Relaxed point defects in SbTaO4 (Pnna)

Each is one defect in a periodic cell, named by the atoms that it adds and removes. Nearby atoms may have rearranged, and its site needn't be the most stable one. Unless it was free, the lattice is the bulk crystal's, which may come from another functional.

N in place of one O atom (NO63Sb16Ta16, charge -1), loosely relaxed in r2SCAN:
96
Lattice="11.1206 0 0 5.5603 0 -9.9393 0 11.8868 0" pbc="T T T"
O 10.368 3.554 -9.919
O 15.937 3.558 -9.895
O 6.493 8.304 -9.777
O 12.063 8.289 -9.758
O 8.834 1.122 -9.536
O 14.393 1.119 -9.537
O 10.704 10.759 -9.517
O 16.266 10.766 -9.509
Sb 7.043 0.065 -8.961
Sb 12.608 0.062 -8.959
Ta 9.02 3.014 -8.688
Ta 14.593 3.009 -8.689
Ta 10.438 8.945 -8.708
Ta 15.987 8.944 -8.705
Sb 6.852 5.989 -8.424
Sb 12.427 6.005 -8.42
O 8.758 4.824 -7.887
O 14.315 4.809 -7.879
O 5.069 7.07 -7.873
O 10.621 7.059 -7.867
O 7.406 2.382 -7.665
O 12.961 2.344 -7.641
O 9.087 9.486 -7.495
O 14.63 9.46 -7.505
O 6.293 9.5 -7.362
O 11.845 9.492 -7.364
O 4.628 2.338 -7.34
O 10.198 2.349 -7.35
O 5.936 4.838 -7.051
O 11.516 4.812 -7.047
O 13.389 7.048 -7.015
O 7.843 7.059 -7.018
Sb 4.135 5.922 -6.475
Sb 9.643 5.966 -6.475
Ta 11.805 2.989 -6.254
Ta 6.268 2.927 -6.199
Ta 13.21 8.943 -6.169
Ta 7.65 8.951 -6.173
Sb 4.383 0.119 -5.963
Sb 9.789 0.005 -5.936
N 6.081 1.127 -5.405
O 11.616 1.108 -5.422
O 7.961 10.744 -5.368
O 13.428 10.712 -5.357
O 7.629 3.576 -5.064
O 13.162 3.554 -5.076
O 3.674 8.272 -5.066
O 9.248 8.264 -5.078
O 4.794 3.619 -4.953
O 10.384 3.547 -4.927
O 12.023 8.249 -4.809
O 6.482 8.28 -4.806
O 3.26 1.128 -4.573
O 8.867 1.117 -4.531
O 5.129 10.732 -4.529
O 10.692 10.749 -4.543
Sb 12.613 0.043 -4.017
Sb 7.037 0.083 -3.971
Ta 4.862 8.963 -3.755
Ta 3.476 3.008 -3.74
Ta 9.036 3.007 -3.713
Ta 10.433 8.94 -3.748
Sb 6.855 6.007 -3.467
Sb 12.415 6 -3.471
O 3.187 4.822 -2.922
O 8.762 4.817 -2.907
O 5.068 7.048 -2.904
O 10.625 7.06 -2.885
O 7.416 2.349 -2.655
O 1.858 2.378 -2.653
O 3.536 9.504 -2.508
O 9.096 9.484 -2.515
O 4.654 2.349 -2.398
O 10.206 2.349 -2.36
O 6.289 9.455 -2.378
O 11.865 9.492 -2.407
O 5.965 4.817 -2.081
O 11.522 4.825 -2.07
O 2.282 7.063 -2.064
O 7.843 7.053 -2.047
Sb 4.092 5.955 -1.515
Sb 9.647 5.963 -1.497
Ta 6.245 2.998 -1.276
Ta 11.816 3.005 -1.281
Ta 2.097 8.94 -1.214
Ta 7.657 8.94 -1.211
Sb 4.244 0.011 -0.982
Sb 9.81 0.015 -0.982
O 0.501 1.123 -0.431
O 6.058 1.117 -0.433
O 2.379 10.769 -0.412
O 7.944 10.76 -0.407
O 2.053 3.574 -0.107
O 7.607 3.553 -0.1
O 3.702 8.283 -0.118
O 9.272 8.269 -0.123

N in place of one O atom (NO63Sb16Ta16, charge +1), loosely relaxed in r2SCAN:
96
Lattice="11.1206 0 0 5.5603 0 -9.9393 0 11.8868 0" pbc="T T T"
O 10.5 3.577 -9.83
O 15.981 3.619 -9.838
O 6.483 8.26 -9.78
O 12.055 8.304 -9.741
O 8.902 1.118 -9.543
O 14.448 1.132 -9.502
O 10.735 10.771 -9.492
O 16.274 10.766 -9.531
Sb 7.112 0.039 -8.999
Sb 12.654 0.046 -8.949
Ta 9.117 3.035 -8.697
Ta 10.401 8.966 -8.737
Ta 15.948 8.991 -8.746
Ta 14.57 3.036 -8.638
Sb 6.786 6.102 -8.452
Sb 12.352 5.973 -8.442
O 8.743 4.788 -7.873
O 14.277 4.852 -7.921
O 5.004 7.084 -7.87
O 10.573 7.054 -7.886
O 12.97 2.347 -7.668
O 7.486 2.223 -7.63
O 14.557 9.474 -7.565
O 9.028 9.532 -7.547
O 6.227 9.476 -7.368
O 10.223 2.358 -7.282
O 4.683 2.504 -7.315
O 11.779 9.454 -7.314
O 7.816 7.11 -7.056
O 11.561 4.802 -6.996
O 5.987 4.878 -6.994
O 13.352 7.047 -7.042
Sb 9.548 6.041 -6.483
Sb 3.984 6.053 -6.462
Ta 6.413 3.082 -6.377
Ta 11.857 3.006 -6.223
Ta 13.169 8.936 -6.178
Ta 7.624 9.065 -6.178
Sb 9.791 0.08 -5.99
Sb 4.217 0.068 -5.871
O 11.629 1.093 -5.422
O 7.855 10.887 -5.424
O 13.434 10.689 -5.332
N 5.809 1.416 -5.156
O 13.388 3.42 -5.155
O 3.733 8.205 -5.193
O 9.255 8.298 -5.172
O 7.746 3.589 -5.129
O 10.536 3.539 -4.806
O 12.051 8.195 -4.772
O 6.527 8.292 -4.792
O 5.209 2.661 -4.702
O 5.13 10.737 -4.587
O 10.663 10.74 -4.599
O 8.872 1.158 -4.536
O 3.199 0.987 -4.404
Sb 12.502 11.852 -3.975
Sb 7.109 0.241 -3.851
Ta 4.857 8.968 -3.805
Ta 10.38 8.961 -3.773
Ta 9.09 3.07 -3.692
Ta 3.359 2.86 -3.561
Sb 6.851 6.051 -3.499
Sb 12.306 6.082 -3.524
O 3.357 4.737 -3.051
O 5.061 7.038 -2.966
O 8.765 4.819 -2.888
O 10.563 7.052 -2.929
O 7.396 2.29 -2.729
O 1.829 2.344 -2.618
O 3.458 9.429 -2.626
O 9.012 9.463 -2.599
O 6.218 9.442 -2.373
O 11.803 9.466 -2.416
O 10.184 2.349 -2.286
O 4.582 2.267 -2.183
O 5.984 4.779 -2.139
O 11.563 4.84 -2.056
O 2.265 7.027 -2.116
O 7.806 7.055 -2.038
Sb 4.064 5.947 -1.602
Sb 9.581 6.04 -1.469
Ta 6.294 3.022 -1.3
Ta 11.757 3.102 -1.184
Ta 2.078 8.948 -1.237
Ta 7.613 8.977 -1.202
Sb 4.354 0.073 -1.003
Sb 9.879 0.101 -0.984
O 2.361 10.757 -0.489
O 0.519 1.148 -0.405
O 6.127 1.118 -0.426
O 7.938 10.766 -0.43
O 7.69 3.547 -0.178
O 3.693 8.296 -0.167
O 9.274 8.261 -0.194
O 2.111 3.518 -0.088

N in place of one O atom (NO63Sb16Ta16, charge +3, atomic moments summing to 1.5 μB), loosely relaxed in r2SCAN:
96
Lattice="11.1206 0 0 5.5603 0 -9.9393 0 11.8868 0" pbc="T T T"
O 14.526 8.219 -9.879
O 9.117 8.348 -9.86
O 7.413 3.629 -9.808
O 12.971 3.615 -9.826
O 8.748 1.161 -9.559
O 14.3 1.092 -9.504
O 16.136 10.625 -9.542
O 10.625 10.784 -9.492
N 6.741 8.629 -9.258
Sb 6.999 0.088 -9.009
Sb 12.431 11.838 -8.922
Ta 14.572 2.929 -8.738
Ta 9.058 2.992 -8.719
Ta 15.684 8.889 -8.66
Ta 10.515 8.88 -8.649
Sb 12.603 5.918 -8.458
Sb 7.08 5.894 -8.399
O 6.806 9.263 -8.146
O 8.853 4.827 -7.855
O 14.384 4.846 -7.909
O 5.116 7.142 -7.891
O 10.727 7.077 -7.851
O 12.045 9.577 -7.589
O 4.813 2.44 -7.538
O 10.38 2.377 -7.54
O 7.58 2.38 -7.437
O 13.148 2.388 -7.411
O 9.271 9.483 -7.28
O 14.775 9.609 -7.248
O 11.632 4.818 -7.052
O 6.042 4.848 -7.047
O 7.949 7.035 -6.969
O 13.464 7.126 -7.05
Sb 4.24 5.907 -6.503
Sb 9.897 5.83 -6.432
Ta 6.25 2.949 -6.211
Ta 11.823 2.95 -6.193
Ta 7.915 8.778 -6.066
Ta 13.119 8.883 -6.141
Sb 4.033 0.018 -5.957
Sb 9.708 11.849 -5.928
O 7.786 10.722 -5.476
O 5.935 1.134 -5.428
O 11.514 1.132 -5.359
O 13.363 10.775 -5.359
O 6.183 8.401 -5.302
O 10.17 3.622 -5.173
O 4.64 3.599 -5.098
O 11.757 8.348 -4.989
O 3.419 8.316 -4.889
O 7.411 3.641 -4.85
O 12.979 3.596 -4.84
O 9.019 8.238 -4.721
O 8.722 1.113 -4.607
O 5.028 10.772 -4.606
O 3.147 1.14 -4.525
O 10.576 10.751 -4.46
Sb 6.829 11.84 -4.061
Sb 12.483 0.07 -3.95
Ta 4.937 8.817 -3.894
Ta 9.041 2.903 -3.782
Ta 3.465 2.999 -3.727
Sb 7.093 5.817 -3.544
Ta 10.498 8.946 -3.523
Sb 12.556 5.969 -3.385
O 5.108 7.084 -2.993
O 3.257 4.846 -2.864
O 8.835 4.809 -2.943
O 10.693 7.081 -2.818
O 6.446 9.509 -2.726
O 10.395 2.392 -2.604
O 4.789 2.365 -2.523
O 7.594 2.395 -2.46
O 3.727 9.59 -2.452
O 2.01 2.381 -2.438
O 11.949 9.476 -2.378
O 9.201 9.549 -2.28
O 6.059 4.808 -2.132
O 7.876 7.051 -2.098
O 11.583 4.828 -2.041
O 2.276 7.125 -1.947
Sb 9.778 5.818 -1.477
Sb 4.341 5.878 -1.518
Ta 7.558 8.845 -1.359
Ta 2.398 8.998 -1.343
Ta 0.686 2.947 -1.213
Ta 6.266 2.941 -1.244
Sb 4.207 0.054 -0.996
Sb 9.6 11.784 -0.963
O 2.341 10.82 -0.472
O 0.405 1.124 -0.403
O 5.971 1.137 -0.399
O 7.806 10.717 -0.404
O 4.638 3.646 -0.167
O 10.153 3.585 -0.199
O 6.253 8.316 -0.094

N in place of one O atom (NO63Sb16Ta16, atomic moments summing to 0.7 μB), loosely relaxed in r2SCAN:
96
Lattice="11.1206 0 0 5.5603 0 -9.9393 0 11.8868 0" pbc="T T T"
O 10.375 3.553 -9.902
O 15.942 3.555 -9.875
O 6.501 8.304 -9.771
O 12.06 8.29 -9.769
O 8.834 1.125 -9.535
O 14.39 1.119 -9.532
O 10.706 10.758 -9.518
O 16.275 10.771 -9.516
Sb 7.045 0.058 -8.965
Sb 12.606 0.053 -8.964
Ta 9.029 3.012 -8.686
Ta 14.585 3.007 -8.681
Ta 10.432 8.948 -8.716
Ta 15.992 8.956 -8.717
Sb 6.855 6.006 -8.45
Sb 12.417 6 -8.429
O 8.75 4.821 -7.884
O 14.304 4.814 -7.874
O 5.064 7.074 -7.882
O 10.624 7.062 -7.866
O 7.385 2.367 -7.659
O 12.95 2.352 -7.631
O 9.082 9.488 -7.504
O 14.643 9.503 -7.514
O 6.292 9.494 -7.355
O 11.852 9.499 -7.367
O 4.606 2.302 -7.323
O 10.184 2.342 -7.332
O 5.934 4.841 -7.072
O 11.517 4.82 -7.038
O 7.838 7.056 -7.028
O 13.402 7.067 -7.033
Sb 4.104 5.962 -6.484
Sb 9.644 5.968 -6.476
Ta 6.25 3.007 -6.254
Ta 11.801 3 -6.246
Ta 7.653 8.929 -6.186
Ta 13.217 8.947 -6.192
Sb 9.811 0.019 -5.945
Sb 4.317 0.081 -5.901
N 6.043 1.119 -5.402
O 11.614 1.108 -5.413
O 7.969 10.732 -5.361
O 13.498 10.764 -5.387
O 7.597 3.522 -5.055
O 13.153 3.548 -5.056
O 3.708 8.289 -5.1
O 9.275 8.263 -5.103
O 10.363 3.533 -4.923
O 4.798 3.588 -4.944
O 6.503 8.275 -4.797
O 12.066 8.291 -4.805
O 3.252 1.126 -4.557
O 10.721 10.749 -4.559
O 8.862 1.09 -4.519
O 5.164 10.735 -4.527
Sb 7.047 0.034 -4
Sb 12.595 0.036 -4.011
Ta 10.432 8.939 -3.751
Ta 3.468 3.027 -3.713
Ta 9.033 2.991 -3.695
Ta 4.871 8.928 -3.743
Sb 6.86 5.991 -3.464
Sb 12.418 6.001 -3.463
O 3.194 4.826 -2.91
O 8.752 4.808 -2.912
O 5.068 7.051 -2.895
O 10.627 7.059 -2.9
O 7.415 2.33 -2.642
O 1.857 2.37 -2.641
O 3.531 9.488 -2.53
O 9.091 9.486 -2.538
O 4.647 2.345 -2.383
O 6.298 9.482 -2.39
O 11.858 9.491 -2.403
O 10.2 2.34 -2.344
O 5.966 4.814 -2.072
O 11.518 4.82 -2.074
O 2.282 7.058 -2.051
O 7.845 7.055 -2.058
Sb 4.087 5.968 -1.497
Sb 9.645 5.966 -1.507
Ta 6.249 2.997 -1.272
Ta 11.817 3.007 -1.268
Ta 2.094 8.947 -1.217
Ta 7.657 8.943 -1.213
Sb 4.25 0.021 -0.983
Sb 9.815 0.032 -0.983
O 0.501 1.124 -0.428
O 6.054 1.117 -0.428
O 2.382 10.767 -0.419
O 7.942 10.762 -0.418
O 7.61 3.549 -0.093
O 2.051 3.576 -0.093
O 3.707 8.278 -0.127
O 9.273 8.28 -0.131

N in place of one O atom (NO63Sb16Ta16, charge +2, atomic moments summing to 0.7 μB), loosely relaxed in r2SCAN:
96
Lattice="11.1206 0 0 5.5603 0 -9.9393 0 11.8868 0" pbc="T T T"
O 14.611 8.239 -9.914
O 9.183 8.319 -9.86
O 7.411 3.621 -9.83
O 12.968 3.608 -9.829
O 8.738 1.149 -9.546
O 14.287 1.11 -9.515
O 16.117 10.702 -9.515
O 10.633 10.776 -9.498
N 6.622 8.688 -9.368
Sb 6.939 0.042 -9.004
Sb 12.433 11.846 -8.933
Ta 14.572 2.937 -8.736
Ta 9.043 2.979 -8.73
Ta 15.783 8.877 -8.656
Ta 10.529 8.885 -8.64
Sb 12.6 5.932 -8.452
Sb 7.042 5.914 -8.407
O 6.755 9.284 -8.129
O 8.848 4.835 -7.884
O 14.381 4.838 -7.898
O 5.116 7.094 -7.876
O 10.747 7.077 -7.835
O 4.82 2.43 -7.551
O 10.39 2.402 -7.558
O 12.091 9.59 -7.595
O 7.589 2.399 -7.432
O 13.15 2.39 -7.408
O 9.325 9.506 -7.256
O 14.864 9.613 -7.179
O 13.487 7.127 -7.059
O 6.043 4.841 -7.039
O 11.63 4.828 -7.044
O 7.937 7.042 -6.995
Sb 4.243 5.886 -6.485
Sb 9.875 5.833 -6.449
Ta 6.245 2.937 -6.21
Ta 11.821 2.952 -6.194
Ta 13.177 8.891 -6.164
Ta 7.865 8.799 -6.129
Sb 4.026 11.849 -5.966
Sb 9.687 11.834 -5.945
O 7.779 10.752 -5.51
O 5.948 1.135 -5.418
O 11.521 1.143 -5.364
O 13.375 10.784 -5.355
O 10.165 3.615 -5.173
O 6.205 8.427 -5.225
O 4.627 3.598 -5.116
O 11.792 8.373 -5.009
O 7.402 3.629 -4.85
O 3.429 8.304 -4.853
O 12.975 3.618 -4.845
O 9.017 8.283 -4.792
O 8.723 1.112 -4.608
O 5.017 10.779 -4.565
O 3.141 1.138 -4.537
O 10.579 10.762 -4.48
Sb 6.837 11.843 -4.061
Sb 12.481 0.08 -3.954
Ta 9.028 2.909 -3.788
Ta 4.909 8.833 -3.813
Ta 3.461 2.984 -3.738
Ta 10.502 8.941 -3.569
Sb 7.067 5.846 -3.53
Sb 12.571 5.962 -3.388
O 5.12 7.068 -2.96
O 3.261 4.837 -2.861
O 8.818 4.807 -2.946
O 10.672 7.067 -2.876
O 6.438 9.509 -2.664
O 10.38 2.386 -2.605
O 2 2.375 -2.458
O 4.796 2.374 -2.547
O 7.586 2.381 -2.463
O 11.949 9.441 -2.392
O 3.706 9.545 -2.378
O 9.205 9.553 -2.319
O 6.061 4.805 -2.119
O 11.574 4.818 -2.07
O 7.89 7.051 -2.098
O 2.244 7.083 -1.899
Sb 4.339 5.848 -1.49
Sb 9.769 5.846 -1.506
Ta 7.598 8.858 -1.329
Ta 6.261 2.926 -1.241
Ta 11.797 2.947 -1.225
Ta 2.326 8.938 -1.245
Sb 4.162 0.017 -0.986
Sb 9.605 11.809 -0.964
O 2.336 10.822 -0.46
O 0.401 1.122 -0.424
O 5.963 1.134 -0.403
O 7.817 10.729 -0.406
O 4.624 3.642 -0.19
O 10.158 3.582 -0.195
O 6.33 8.306 -0.038
